Relaxed point defects in NaKSiPtTe4 (I4/mcm)

Each is one defect in a periodic cell, named by the atoms that it adds and removes. Nearby atoms may have rearranged, and its site needn't be the most stable one. Unless it was free, the lattice is the bulk crystal's, which may come from another functional.

K in place of one Te atom (K9Na8Pt8Si8Te31, charge -1), loosely relaxed in r2SCAN+rVV10:
64
Lattice="-8.0482 -8.0482 0 8.0482 -8.0482 0 0 0 14.514" pbc="T T T"
K -0.089 -15.923 0.024
K -3.842 -12.17 0.033
Pt 3.985 -8.077 0.008
Pt -3.978 -7.998 0.014
K 1.85 -10.17 1.42
Te 5.261 -9.416 1.943
Te -2.628 -9.3 1.944
Te 2.656 -6.801 1.919
Te -5.285 -6.66 1.914
Te -1.265 -5.28 1.933
Te 1.336 -2.707 1.88
Te -1.211 -13.318 2.079
Si 0.322 -11.891 3.581
Si -3.965 -7.971 3.63
Si 0.058 -3.979 3.629
Na 0.004 -15.872 3.682
Na -3.772 -12.059 3.661
Si 3.987 -8.069 3.671
Na -4.038 -4.158 3.848
Na -0.151 -7.968 3.863
Te 2.633 -9.433 5.273
Te -5.286 -9.316 5.293
Te 1.349 -5.29 5.35
Te -1.285 -2.688 5.317
Te -1.269 -10.792 5.352
Te 5.274 -6.795 5.397
Te -2.694 -6.701 5.403
Te 1.29 -13.426 5.465
Pt 0.023 -3.999 7.234
Pt 0.001 -12.066 7.311
K 3.979 -12.073 7.308
K -3.952 -12.036 7.258
K 0.008 -8.088 7.3
Pt 3.949 -8.129 7.251
K -8.03 -8.032 7.274
Pt -4.008 -8.04 7.264
Te -5.32 -9.355 9.148
Te -1.291 -2.707 9.137
Te -1.307 -10.754 9.215
Te 2.681 -9.402 9.184
Te -2.721 -6.752 9.215
Te 5.276 -6.806 9.158
Te 1.329 -5.298 9.168
Te 1.287 -13.377 9.252
Na 3.877 -12.037 10.877
Na 0.039 -8.188 10.868
Si -4.037 -8.079 10.897
Si 3.999 -8.093 10.883
Na 8.005 -8.009 10.86
Na 4.057 -4.064 10.858
Si 0.045 -3.958 10.855
Si -0.1 -12.136 10.963
Te -1.559 -13.613 12.313
Te -1.29 -5.292 12.503
Te -2.741 -9.367 12.63
Te 5.282 -9.393 12.634
Te -5.346 -6.761 12.593
Te 2.664 -6.799 12.592
Te 1.321 -2.694 12.623
Te 1.189 -10.87 12.705
K -0.172 -7.852 14.398
K -3.859 -4.187 14.408
Pt -0.177 -12.281 14.457
Pt 0.002 -4.016 14.484

K in place of one Pt atom (K9Na8Pt7Si8Te32, charge -1), loosely relaxed in r2SCAN+rVV10:
64
Lattice="-8.0482 -8.0482 0 8.0482 -8.0482 0 0 0 14.514" pbc="T T T"
K 7.942 -8.047 0.001
Te -2.718 -9.345 1.909
Te 5.319 -9.342 1.944
Te 2.721 -6.758 1.914
Te -5.325 -6.738 1.87
Te -1.295 -5.33 1.897
Te 1.303 -2.74 1.933
Te -1.504 -13.588 2.276
Te 1.502 -10.574 2.277
Si 0.005 -12.087 3.599
Si -4.027 -8.024 3.617
Si -0.002 -4.05 3.634
Na 3.991 -12.013 3.685
Na 0.051 -8.084 3.679
Si 4.015 -8.038 3.679
Na 7.987 -8.02 3.683
Na 4.058 -4.079 3.677
Te -1.306 -10.773 5.33
Te -5.337 -9.336 5.309
Te -2.729 -6.742 5.347
Te -1.316 -2.728 5.323
Te 1.307 -13.374 5.36
Te 2.721 -9.342 5.389
Te 5.318 -6.75 5.398
Te 1.304 -5.339 5.359
Pt -4.027 -8.048 7.249
Pt -0.001 -4.025 7.249
K -0.005 -16.062 7.251
K -3.994 -12.082 7.25
Pt -0.001 -12.074 7.255
K 3.993 -12.063 7.256
K 0.004 -8.085 7.255
Pt 4.022 -8.048 7.253
Te -1.31 -10.771 9.147
Te 2.727 -9.348 9.107
Te 5.324 -6.755 9.116
Te 1.305 -13.374 9.179
Te -5.322 -9.358 9.153
Te -2.717 -6.762 9.191
Te 1.306 -5.313 9.189
Te -1.298 -2.717 9.151
Na 3.99 -12.019 10.829
Na 0.056 -8.078 10.825
Si 4.028 -8.057 10.826
Na 7.994 -8.013 10.828
Na 4.059 -4.079 10.823
Si -0.007 -12.059 10.908
Si -4.022 -8.077 10.882
Si -0.002 -3.999 10.888
Te -1.504 -13.573 12.228
Te 1.503 -10.56 12.231
Te -2.723 -9.366 12.627
Te 5.318 -9.337 12.593
Te -5.331 -6.758 12.59
Te 2.723 -6.755 12.56
Te -1.316 -5.318 12.576
Te 1.302 -2.711 12.613
K 0.009 -12.084 14.51
K 4.019 -11.961 14.508
Pt -4.024 -8.053 14.505
K 0.1 -8.054 14.503
Pt 4.018 -8.049 14.51
K 4.028 -4.137 14.512
Pt -0.002 -4.025 14.505

Na in place of one Te atom (K8Na9Pt8Si8Te31, charge +1), loosely relaxed in r2SCAN+rVV10:
64
Lattice="-8.0482 -8.0482 0 8.0482 -8.0482 0 0 0 14.514" pbc="T T T"
K 3.941 -4.09 0.03
K -0.049 -0.075 0.021
Pt 3.832 -8.229 0.08
Pt -0.12 -12.206 0.488
Na 1.918 -10.139 1.694
Te -5.319 -6.721 1.847
Te -2.684 -9.344 1.888
Te -1.268 -5.284 1.897
Te 1.323 -2.707 1.901
Te -1.671 -13.758 2.03
Te 5.081 -9.571 2.019
Te 2.478 -6.992 1.989
Si -0.026 -12.137 3.024
Si -4.001 -8.008 3.579
Si 0.04 -3.998 3.625
Na -3.964 -11.996 3.685
Na -7.986 -8.01 3.684
Si 3.935 -8.11 3.75
Na -0.194 -7.803 3.763
Na -3.812 -4.216 3.762
Te -1.139 -10.769 5.005
Te 1.303 -13.235 5.057
Te -5.301 -9.317 5.285
Te 1.355 -5.28 5.342
Te -1.271 -2.69 5.321
Te 5.293 -6.775 5.403
Te -2.729 -6.742 5.359
Te 2.699 -9.356 5.515
Pt 0.075 -12.002 7.109
K 0.075 -15.946 7.233
K -3.873 -12.002 7.232
Pt -4.02 -8.044 7.245
Pt 0.045 -3.986 7.233
K -0.007 -8.035 7.26
K -4.034 -4.034 7.263
Pt 4.041 -8.028 7.366
Te -1.191 -10.747 9.149
Te -5.326 -9.368 9.112
Te 1.364 -5.29 9.148
Te -1.269 -2.669 9.111
Te 1.324 -13.266 9.206
Te -2.706 -6.745 9.169
Te 2.739 -9.346 9.267
Te 5.369 -6.724 9.281
Si -4.026 -8.081 10.832
Na 0.013 -7.977 10.815
Na -3.953 -4.022 10.818
Si 0.049 -3.957 10.815
Na -4.022 -12.063 10.87
Na -8.011 -8.04 10.863
Si 0.036 -12.005 11.035
Si 4.044 -8.049 10.957
Te -5.337 -6.781 12.528
Te -1.27 -5.275 12.492
Te -2.756 -9.377 12.569
Te 1.318 -2.7 12.585
Te 5.274 -9.386 12.694
Te 2.671 -6.801 12.651
Te -1.263 -13.318 12.797
Te 1.217 -10.846 13.109
K -0.221 -7.88 14.396
K -3.875 -4.233 14.401
Pt -4.018 -8.048 14.477
Pt 0.015 -4.006 14.476

Na in place of one Te atom (K8Na9Pt8Si8Te31, charge -1), loosely relaxed in r2SCAN+rVV10:
64
Lattice="-8.0482 -8.0482 0 8.0482 -8.0482 0 0 0 14.514" pbc="T T T"
K -0.12 -15.954 0.04
Pt 3.855 -8.213 0.028
Pt -4.013 -8.027 0
K 4.161 -4.17 0.05
Na 1.823 -10.243 1.436
Te -2.676 -9.314 1.941
Te 2.53 -6.962 1.941
Te -5.299 -6.695 1.909
Te -1.285 -5.305 1.923
Te 1.325 -2.718 1.89
Te -1.076 -13.176 2.006
Te 5.136 -9.515 1.969
Si 0.415 -11.744 3.538
Si -3.979 -7.979 3.639
Si 0.041 -4.005 3.624
Na 0.024 -15.828 3.68
Na -3.736 -12.039 3.675
Si 3.921 -8.135 3.709
Na -0.135 -8.029 3.81
Na -4.069 -4.141 3.817
Te -1.239 -10.769 5.329
Te -5.297 -9.318 5.307
Te 5.27 -6.795 5.347
Te -1.285 -2.702 5.317
Te 1.305 -13.362 5.406
Te 2.634 -9.439 5.389
Te -2.688 -6.702 5.391
Te 1.34 -5.298 5.351
Pt 0.02 -4.005 7.242
K 0.01 -16.049 7.262
Pt 0.015 -12.052 7.292
K -3.945 -12.05 7.255
K -0.009 -8.057 7.299
Pt 3.986 -8.087 7.277
Pt -4.006 -8.035 7.26
K -4.041 -4.047 7.311
Te -5.322 -9.352 9.136
Te -1.288 -2.706 9.143
Te 1.299 -13.369 9.227
Te -1.299 -10.748 9.193
Te 2.717 -9.369 9.191
Te -2.722 -6.76 9.225
Te 5.297 -6.782 9.195
Te 1.33 -5.3 9.177
Na -0.047 -16.027 10.879
Na -3.969 -12.115 10.871
Si -0.046 -12.087 10.95
Na 3.909 -12.041 10.868
Na 0.036 -8.162 10.859
Si -4.047 -8.09 10.898
Si 4.013 -8.074 10.919
Si 0.026 -3.977 10.866
Te -1.478 -13.53 12.374
Te -1.303 -5.31 12.526
Te 1.302 -10.765 12.61
Te -2.763 -9.4 12.624
Te -5.374 -6.774 12.581
Te 2.651 -6.799 12.62
Te 1.302 -2.71 12.626
Te 5.286 -9.399 12.658
Pt 0.025 -12.085 14.439
K -0.193 -7.961 14.395
K -3.948 -4.203 14.403
Pt -0.008 -4.03 14.496

Na in place of one Pt atom (K8Na9Pt7Si8Te32, charge -1), loosely relaxed in r2SCAN+rVV10:
64
Lattice="-8.0482 -8.0482 0 8.0482 -8.0482 0 0 0 14.514" pbc="T T T"
Na 0.018 -12.088 0
K 7.97 -8.042 0.003
K 4.032 -4.105 -0.001
Pt -0.003 -4.026 0.005
Te -2.719 -9.342 1.919
Te 5.319 -9.346 1.941
Te 2.717 -6.754 1.907
Te -5.325 -6.739 1.873
Te -1.304 -5.341 1.896
Te 1.31 -2.731 1.932
Te -1.457 -13.537 2.159
Te 1.449 -10.63 2.154
Si 0.001 -12.086 3.566
Si -4.029 -8.023 3.62
Si -0.003 -4.05 3.621
Na 3.972 -12.012 3.662
Na 0.054 -8.101 3.654
Si 4.011 -8.038 3.662
Na 7.985 -8.003 3.662
Na 4.074 -4.077 3.655
Te 1.299 -13.368 5.34
Te -1.302 -10.774 5.311
Te -5.335 -9.336 5.312
Te -2.732 -6.742 5.349
Te -1.31 -2.738 5.321
Te 2.722 -9.34 5.379
Te 5.316 -6.749 5.378
Te 1.295 -5.329 5.358
K -3.994 -12.076 7.25
Pt -0.002 -12.072 7.242
K -0.003 -16.063 7.253
K 3.99 -12.07 7.257
K -0.002 -8.083 7.255
Pt -4.028 -8.048 7.253
Pt 4.022 -8.046 7.254
Pt -0.002 -4.024 7.261
Te 2.727 -9.348 9.126
Te 5.326 -6.754 9.128
Te 1.29 -13.361 9.187
Te -1.296 -10.785 9.157
Te -5.324 -9.361 9.151
Te -2.715 -6.757 9.188
Te 1.312 -5.318 9.19
Te -1.303 -2.711 9.154
Na 0.06 -8.096 10.847
Si 4.033 -8.058 10.842
Si -0.004 -12.058 10.942
Na 3.969 -12.02 10.854
Si -4.022 -8.077 10.874
Na 7.994 -7.994 10.855
Na 4.079 -4.082 10.851
Si -0.002 -4 10.881
Te 1.457 -10.608 12.346
Te -1.448 -13.518 12.355
Te -2.727 -9.359 12.621
Te 5.325 -9.341 12.599
Te -5.325 -6.764 12.585
Te 2.725 -6.752 12.564
Te -1.31 -5.313 12.577
Te 1.293 -2.719 12.616
K 4.014 -11.993 14.504
Pt -4.024 -8.055 14.509
K 0.074 -8.062 14.501
Pt 4.021 -8.048 14.511

Si in place of one Te atom (K8Na8Pt8Si9Te31, charge -2), loosely relaxed in r2SCAN+rVV10:
64
Lattice="-8.0482 -8.0482 0 8.0482 -8.0482 0 0 0 14.514" pbc="T T T"
K -0.014 -15.98 0.009
K -3.938 -12.058 0.006
K 3.954 -11.996 0.031
K 0.047 -8.132 0.037
Pt -0.035 -12.049 0.106
Si 1.185 -10.91 1.813
Te -2.69 -9.307 1.945
Te 5.346 -9.316 1.924
Te -5.288 -6.698 1.862
Te 2.732 -6.718 1.884
Te -1.28 -5.309 1.89
Te 1.324 -2.705 1.933
Te -1.313 -13.343 1.984
Na 3.686 -11.975 3.522
Na 0.078 -8.386 3.536
Na 0.029 -15.914 3.611
Na -3.865 -12.031 3.624
Si 0.137 -11.95 3.574
Si -4.031 -7.994 3.621
Si 4.018 -8.017 3.611
Si 0.004 -4.024 3.623
Te 2.689 -9.355 5.269
Te -5.341 -9.336 5.304
Te -2.723 -6.721 5.35
Te -1.309 -2.707 5.315
Te 1.297 -13.376 5.369
Te -1.298 -10.803 5.409
Te 5.311 -6.749 5.363
Te 1.297 -5.315 5.355
K 3.999 -12.079 7.227
K -0.02 -8.069 7.232
Pt 3.996 -8.07 7.234
Pt -4.03 -8.041 7.234
Pt -0.007 -4.009 7.25
K -4.019 -12.053 7.253
Pt 0.004 -12.124 7.308
K -8.021 -8.023 7.254
Te -5.315 -9.357 9.148
Te 1.328 -13.388 9.245
Te -1.279 -10.792 9.202
Te 2.71 -9.363 9.154
Te -2.717 -6.767 9.179
Te 5.312 -6.766 9.154
Te 1.297 -5.305 9.19
Te -1.303 -2.711 9.162
Na -0.015 -16.023 10.893
Na -3.931 -12.091 10.883
Na 3.951 -12.075 10.908
Si -4.012 -8.083 10.891
Na -0.001 -8.135 10.908
Si 4.02 -8.065 10.873
Si 0.006 -3.986 10.899
Si -0.007 -12.091 10.952
Te -1.399 -13.468 12.484
Te -2.676 -9.391 12.567
Te 5.322 -9.352 12.604
Te -5.316 -6.745 12.568
Te 2.706 -6.748 12.569
Te -1.302 -5.302 12.594
Te 1.318 -2.687 12.613
Te 1.28 -10.789 12.662
Pt -4.007 -8.072 14.493
Pt 4.042 -8.019 14.502
Pt 0.017 -3.997 14.511

Si in place of one Te atom (K8Na8Pt8Si9Te31, charge -1, atomic moments summing to 0.4 μB), loosely relaxed in r2SCAN+rVV10:
64
Lattice="-8.0482 -8.0482 0 8.0482 -8.0482 0 0 0 14.514" pbc="T T T"
K -0.017 -16.035 -0.001
K 3.977 -12.004 0.013
K 0.06 -8.103 0.015
Pt 0.019 -4.004 0.006
Pt -0.013 -12.08 0.091
Si 1.154 -10.947 1.798
Te -1.313 -13.382 1.941
Te -2.687 -9.316 1.932
Te 5.318 -9.334 1.926
Te -5.301 -6.71 1.893
Te 2.716 -6.748 1.892
Te -1.291 -5.321 1.888
Te 1.33 -2.701 1.929
Na -0.012 -16.018 3.639
Na -3.949 -12.062 3.627
Si 0.085 -12.023 3.583
Na 3.809 -11.983 3.592
Na 0.081 -8.267 3.591
Si -3.998 -7.995 3.626
Si 4.008 -8.032 3.623
Si 0.007 -4.03 3.61
Te -1.3 -10.796 5.345
Te 2.691 -9.37 5.289
Te -5.31 -9.32 5.312
Te -1.302 -2.719 5.31
Te 1.283 -13.388 5.384
Te -2.708 -6.717 5.359
Te 5.307 -6.748 5.356
Te 1.297 -5.31 5.352
K 4.011 -12.076 7.244
K -0.004 -8.061 7.242
Pt 4.001 -8.069 7.237
Pt 0.001 -12.077 7.282
K -4.009 -12.049 7.253
K -8.032 -8.034 7.26
Pt -4.01 -8.03 7.254
Pt 0.001 -4.006 7.255
Te 5.315 -6.762 9.15
Te 1.314 -13.355 9.224
Te -1.28 -10.765 9.189
Te 2.719 -9.357 9.158
Te -5.308 -9.341 9.156
Te -2.706 -6.743 9.196
Te 1.309 -5.309 9.183
Te -1.304 -2.7 9.153
Na -0.029 -16.041 10.882
Na -3.975 -12.106 10.87
Si -0.013 -12.07 10.942
Na 3.988 -12.048 10.893
Si -4.013 -8.06 10.893
Na 0.024 -8.097 10.89
Si 4.027 -8.059 10.874
Si 0.007 -3.985 10.878
Te -1.402 -13.458 12.47
Te 1.289 -10.779 12.649
Te -2.702 -9.344 12.618
Te 5.327 -9.348 12.605
Te -5.315 -6.729 12.582
Te 2.707 -6.746 12.567
Te -1.29 -5.294 12.585
Te 1.306 -2.698 12.607
K -3.974 -12.088 14.511
Pt -4.005 -8.028 14.507
Pt 4.026 -8.035 14.5

Si in place of one Na atom (K8Na7Pt8Si9Te32, charge +1), relaxed in r2SCAN+rVV10:
64
Lattice="-8.0482 -8.0482 0 8.0482 -8.0482 0 0 0 14.514" pbc="T T T"
Pt -0.026 -12.098 0.021
K -4.046 -12.002 -0.001
Pt 4.12 -7.993 0.03
K -0.009 -16.016 0.071
Te -1.299 -5.365 1.849
Te -1.361 -13.383 1.917
Te -2.73 -9.339 1.946
Te -5.342 -6.768 1.869
Te 2.709 -6.718 1.893
Te 1.286 -10.815 1.954
Te 5.245 -9.42 2.013
Te 1.189 -2.627 1.952
Si -0.024 -12.147 3.649
Na -4.012 -11.946 3.604
Na -0.106 -8.115 3.631
Si -4.072 -8.027 3.624
Na -4.216 -4.228 3.634
Si -0.01 -4.108 3.576
Si 7.31 -8.551 3.699
Si 3.861 -8.063 3.652
Te -1.405 -2.764 5.228
Te -1.308 -10.802 5.34
Te -5.323 -9.356 5.344
Te 5.409 -6.91 5.289
Te -2.74 -6.733 5.337
Te 1.242 -13.429 5.392
Te 2.646 -9.377 5.378
Te 1.309 -5.29 5.35
K -7.953 -8.07 7.248
Pt 0.037 -3.882 7.213
K -3.945 -12.088 7.257
Pt 0.01 -12.065 7.284
K 3.983 -12.097 7.282
Pt 4.096 -8.128 7.251
Pt -4.004 -8.045 7.257
K -0.038 -8.033 7.262
Te 1.288 -5.23 9.127
Te -1.302 -2.661 9.136
Te 1.319 -13.365 9.213
Te -1.271 -10.745 9.187
Te -5.28 -9.358 9.16
Te 2.743 -9.317 9.183
Te 5.374 -6.775 9.164
Te -2.701 -6.735 9.186
Na -3.97 -12.018 10.886
Si 0.015 -12.049 10.908
Si -3.995 -8.059 10.884
Na -0.042 -8.072 10.895
Si 4.079 -8.058 10.902
Na -8.008 -8.012 10.913
Na -4.044 -4.062 10.889
Si 0.006 -3.944 10.871
Te -1.316 -13.366 12.581
Te -2.692 -9.346 12.607
Te 5.37 -9.346 12.65
Te -5.311 -6.754 12.576
Te 2.774 -6.754 12.615
Te -1.27 -5.306 12.551
Te 1.296 -2.666 12.618
Te 1.307 -10.791 12.661
K 0.005 -8.082 14.51
Pt -3.997 -8.042 14.505
K -4.022 -4.071 14.489
Pt -0.024 -3.976 14.497

Pt in place of one Te atom (K8Na8Pt9Si8Te31, charge -2), loosely relaxed in r2SCAN+rVV10:
64
Lattice="-8.0482 -8.0482 0 8.0482 -8.0482 0 0 0 14.514" pbc="T T T"
K 3.886 -12.071 0.02
K -0.009 -8.177 0.015
Pt 3.936 -8.139 0.01
K 7.96 -7.974 0.028
K 4.097 -4.116 0.027
Pt -0.008 -4.024 0.008
Te -1.128 -13.202 1.949
Te -2.719 -9.35 1.934
Te 5.238 -9.418 1.941
Te 2.645 -6.845 1.906
Te -5.335 -6.742 1.892
Te -1.314 -5.346 1.884
Te 1.311 -2.735 1.929
Pt 1.347 -10.722 1.955
Na 0.145 -8.403 3.549
Na -0.052 -15.906 3.636
Na -3.836 -12.122 3.632
Na 3.655 -11.92 3.563
Si 0.304 -11.782 3.561
Si -4.005 -7.998 3.625
Si -0.015 -4.055 3.611
Si 3.946 -8.106 3.664
Te -1.291 -10.758 5.335
Te 2.643 -9.414 5.329
Te -5.312 -9.319 5.317
Te 5.288 -6.773 5.342
Te -2.706 -6.71 5.343
Te -1.296 -2.722 5.314
Te 1.316 -13.366 5.362
Te 1.298 -5.31 5.353
K -0.02 -16.056 7.25
Pt 0.008 -12.061 7.245
K 4.018 -12.071 7.235
Pt -4.007 -8.026 7.247
K -0.006 -8.047 7.233
K -3.989 -12.088 7.252
Pt 4.014 -8.052 7.264
Pt 0.005 -4.009 7.263
Te -5.316 -9.349 9.135
Te 1.314 -13.362 9.18
Te -1.296 -10.756 9.151
Te 2.722 -9.352 9.157
Te -2.71 -6.744 9.201
Te 5.355 -6.717 9.239
Te 1.314 -5.312 9.193
Te -1.302 -2.7 9.158
Na -0.066 -15.997 10.893
Na -3.928 -12.142 10.892
Si 0.001 -12.05 10.899
Na 3.969 -12.032 10.888
Si -4.026 -8.078 10.879
Na 0.039 -8.102 10.882
Si 4.03 -8.058 10.877
Si -0.002 -3.996 10.888
Te -1.337 -13.404 12.508
Te 1.346 -10.721 12.559
Te -2.734 -9.376 12.609
Te 5.307 -9.373 12.619
Te -5.343 -6.766 12.573
Te 2.69 -6.775 12.589
Te -1.312 -5.316 12.583
Te 1.295 -2.717 12.622
Pt 0.085 -11.987 14.457
Pt -4.025 -8.053 14.51

Pt in place of one Te atom (K8Na8Pt9Si8Te31, charge -1, atomic moments summing to 0.6 μB), loosely relaxed in r2SCAN+rVV10:
64
Lattice="-8.0482 -8.0482 0 8.0482 -8.0482 0 0 0 14.514" pbc="T T T"
K 3.944 -12.107 0.004
Pt 0.044 -12.028 0.012
Pt 3.925 -8.151 0.015
K 7.98 -8.025 0.026
K 4.046 -4.098 0.028
Pt -0.007 -4.028 0
Te -2.717 -9.354 1.922
Te 5.223 -9.435 1.945
Te 2.629 -6.864 1.911
Te -5.342 -6.738 1.886
Te -1.309 -5.34 1.889
Te 1.303 -2.741 1.93
Te -1.22 -13.293 1.957
Pt 1.344 -10.736 1.961
Si 0.226 -11.863 3.484
Na -0.021 -15.975 3.639
Na -3.909 -12.083 3.642
Na 3.736 -11.962 3.584
Na 0.111 -8.332 3.557
Si -4.002 -7.998 3.612
Si -0.011 -4.057 3.621
Si 3.965 -8.089 3.664
Te 1.314 -13.317 5.317
Te -1.251 -10.755 5.278
Te -5.305 -9.314 5.309
Te 5.302 -6.758 5.342
Te -2.713 -6.717 5.342
Te -1.296 -2.719 5.315
Te 2.683 -9.375 5.372
Te 1.309 -5.314 5.354
K 0.009 -16.049 7.242
K -3.982 -12.061 7.245
Pt 0.025 -12.035 7.23
Pt -4.007 -8.027 7.249
K -0.013 -8.031 7.234
K -4.012 -4.028 7.24
Pt 4.027 -8.04 7.275
Pt 0.011 -4.008 7.256
Te -1.286 -10.743 9.147
Te -5.319 -9.348 9.132
Te 1.32 -13.344 9.176
Te 2.73 -9.344 9.174
Te -2.708 -6.739 9.197
Te 5.35 -6.729 9.213
Te 1.316 -5.308 9.189
Te -1.293 -2.701 9.153
Na -0.039 -16.028 10.888
Na -3.967 -12.121 10.891
Si 0.01 -12.036 10.901
Na 4 -12.046 10.888
Si -4.027 -8.073 10.87
Na 0.028 -8.068 10.881
Si 4.038 -8.054 10.892
Si -0.001 -3.996 10.884
Te -1.304 -13.364 12.567
Te 1.331 -10.734 12.632
Te -2.745 -9.371 12.605
Te 5.309 -9.372 12.624
Te -5.346 -6.771 12.568
Te 2.695 -6.774 12.592
Te -1.315 -5.316 12.576
Te 1.297 -2.718 12.617
Pt -4.032 -8.052 14.508
K -0.043 -8.123 14.511

Pt in place of one K atom (K7Na8Pt9Si8Te32, charge +1), loosely relaxed in r2SCAN+rVV10:
64
Lattice="-8.0482 -8.0482 0 8.0482 -8.0482 0 0 0 14.514" pbc="T T T"
Te -1.052 -13.649 1.738
Te -5.575 -6.993 1.736
Pt 0.01 -0.019 1.736
Te 5.577 -9.098 1.789
Te 2.781 -6.639 1.846
Te -1.407 -5.263 1.842
Te 1.073 -2.488 1.792
Te 1.409 -10.837 1.858
Te -2.768 -9.434 1.856
Si 0.158 -12.227 3.547
Si -4.153 -8.188 3.555
Na -0.01 -8.071 3.577
Si 4.145 -7.873 3.572
Si -0.159 -3.918 3.571
Na -4.027 -4.027 3.7
Na 3.978 -3.999 3.687
Na 8.024 -8.032 4.461
Te -1.233 -10.876 5.16
Te 2.802 -9.277 5.181
Te -2.805 -6.823 5.196
Te 1.215 -5.255 5.212
Te -5.374 -9.446 5.345
Te 1.409 -13.409 5.375
Te 5.347 -6.63 5.39
Te -1.4 -2.687 5.364
K 0.017 -8.059 7.139
Pt 0.044 -12.072 7.191
Pt -4.021 -8.093 7.184
Pt 4.027 -8.014 7.205
Pt -0.034 -4.023 7.208
K -4.011 -4.029 7.253
K 4.013 -4.024 7.251
K 0.01 -16.078 7.603
Te -1.298 -10.753 9.049
Te -5.271 -9.371 9.134
Te 2.724 -9.355 9.077
Te -2.703 -6.765 9.077
Te 1.302 -5.329 9.103
Te -1.311 -2.75 9.142
Te 1.338 -13.321 9.167
Te 5.288 -6.732 9.178
Na -3.997 -12.056 10.807
Si -0.019 -12.013 10.816
Si 3.996 -8.086 10.842
Si -3.984 -8.04 10.824
Na 0.016 -8.026 10.784
Na -4.021 -4.024 10.805
Si 0.028 -4.026 10.837
Na 8.036 -8.055 11.488
Te -1.261 -13.371 12.519
Te 1.296 -10.734 12.54
Te -2.677 -9.344 12.535
Te -5.339 -6.787 12.523
Te 2.702 -6.737 12.526
Te -1.309 -5.33 12.521
Te 5.333 -9.308 12.584
Te 1.267 -2.712 12.583
Pt 0.132 -12.165 14.439
K -3.995 -12.072 14.401
Pt -4.106 -8.177 14.43
K -4.036 -4.043 14.395
K 0.005 -8.025 14.476
Pt 4.104 -7.919 14.454
Pt -0.125 -3.937 14.456

Pt in place of one Na atom (K8Na7Pt9Si8Te32, charge +1), relaxed in r2SCAN+rVV10:
64
Lattice="-8.0482 -8.0482 0 8.0482 -8.0482 0 0 0 14.514" pbc="T T T"
Pt -4.015 -8.002 0.005
K -0.059 -15.893 0.108
Pt -0.192 -3.886 0.219
Te 5.14 -9.301 1.732
Te -1.366 -13.256 1.838
Te 2.604 -6.568 1.76
Te 1.297 -10.761 1.937
Te -2.786 -9.346 1.935
Te -5.366 -6.756 1.895
Te -1.379 -5.412 2.026
Te 0.793 -2.509 2.297
Si 3.748 -8.071 3.418
Na 3.849 -12.245 3.635
Si -0.011 -12.13 3.615
Na -3.974 -11.939 3.629
Na -0.147 -8.204 3.629
Si -4.067 -8.014 3.64
Pt -1.102 -1.125 3.646
Si -0.032 -4.343 3.846
Te 5.573 -7.279 4.994
Te 2.653 -9.439 5.203
Te -1.321 -10.835 5.325
Te 1.259 -13.42 5.358
Te -5.238 -9.352 5.398
Te -2.7 -6.738 5.352
Te 1.487 -5.445 5.521
Te -1.281 -2.95 5.524
Pt 4.176 -8.248 7.041
K -7.873 -8.109 7.18
K -3.909 -12.071 7.311
Pt 0.029 -12.061 7.255
K -0.012 -8.057 7.277
Pt -3.914 -8.042 7.293
K -4.08 -4.085 7.301
Pt 0.235 -4.009 7.41
Te 5.441 -6.833 8.921
Te 2.766 -9.319 9.02
Te 1.331 -13.355 9.197
Te -1.243 -10.729 9.166
Te -5.232 -9.333 9.185
Te -2.631 -6.688 9.22
Te -1.149 -2.709 9.248
Te 1.436 -5.268 9.415
Si 4.07 -7.977 10.703
Na 0.046 -16.023 10.895
Si 0.059 -12.006 10.885
Na -3.884 -11.939 10.882
Na -0.013 -8.053 10.892
Si -3.969 -8.001 10.891
Na -4.001 -4.006 10.891
Si 0.073 -3.932 11.077
Te 2.737 -6.618 12.371
Te 5.32 -9.188 12.521
Te -1.297 -13.285 12.559
Te 1.359 -10.701 12.596
Te -2.695 -9.299 12.617
Te -5.315 -6.715 12.572
Te -1.291 -5.264 12.716
Te 1.197 -2.581 12.891
Pt 4.032 -7.803 14.365
K 3.977 -12.106 14.482
K -4.047 -11.954 14.462
Pt -0.021 -11.963 14.486
K -0.01 -8.059 14.495

Pt in place of one Si atom (K8Na8Pt9Si7Te32, charge -2), loosely relaxed in r2SCAN+rVV10:
64
Lattice="-8.0482 -8.0482 0 8.0482 -8.0482 0 0 0 14.514" pbc="T T T"
K -0.047 -15.921 0.049
Pt -4.014 -8.058 0.001
Pt -0.006 -4.021 -0.001
K 0.052 -8.2 0.064
Te -1.443 -13.041 1.713
Te 1.496 -11.028 1.758
Te -2.774 -9.376 1.947
Te 5.402 -9.27 1.93
Te 2.731 -6.771 1.902
Te -5.3 -6.705 1.878
Te -1.268 -5.368 1.889
Te 1.275 -2.719 1.935
Na 0.013 -15.278 3.639
Pt 0.096 -12.228 3.632
Na -4.001 -12.067 3.614
Na 3.894 -12.092 3.643
Na -0.005 -8.995 3.609
Si -4.046 -8.013 3.622
Si 4.048 -8.023 3.631
Si 0 -4.067 3.629
Te 2.765 -9.387 5.3
Te -5.39 -9.284 5.317
Te -2.712 -6.772 5.348
Te -1.273 -2.714 5.317
Te -1.456 -11.109 5.431
Te 5.303 -6.715 5.369
Te 1.266 -5.368 5.374
Te 1.498 -13.123 5.619
K 0.034 -15.966 7.226
K -0.064 -8.243 7.174
Pt 4.016 -8.067 7.239
Pt -4.033 -8.044 7.25
K -3.859 -3.998 7.324
Pt 0.007 -4.013 7.259
K 3.911 -4.001 7.294
Pt -0.046 -12.069 7.421
Te 2.707 -9.369 9.146
Te -5.354 -9.311 9.173
Te -2.7 -6.764 9.186
Te 5.3 -6.747 9.159
Te 1.282 -5.344 9.198
Te -1.249 -2.658 9.166
Te 1.34 -13.376 9.291
Te -1.428 -10.738 9.283
Na -0.009 -15.994 10.891
Na -4.028 -12.065 10.878
Na 4.003 -12.069 10.886
Si -0.015 -12.03 10.888
Si -4.011 -8.06 10.9
Na -0.009 -8.122 10.875
Si 4.007 -8.062 10.866
Si 0.009 -3.989 10.886
Te -1.369 -13.363 12.503
Te 1.402 -10.718 12.469
Te -2.704 -9.368 12.609
Te 5.36 -9.312 12.587
Te 2.699 -6.759 12.577
Te -5.308 -6.74 12.602
Te -1.276 -5.344 12.563
Te 1.261 -2.663 12.617
Pt 0.013 -12.013 14.347
Pt 4.048 -8.032 14.505
K -3.88 -3.993 14.46
K 3.901 -4.001 14.458
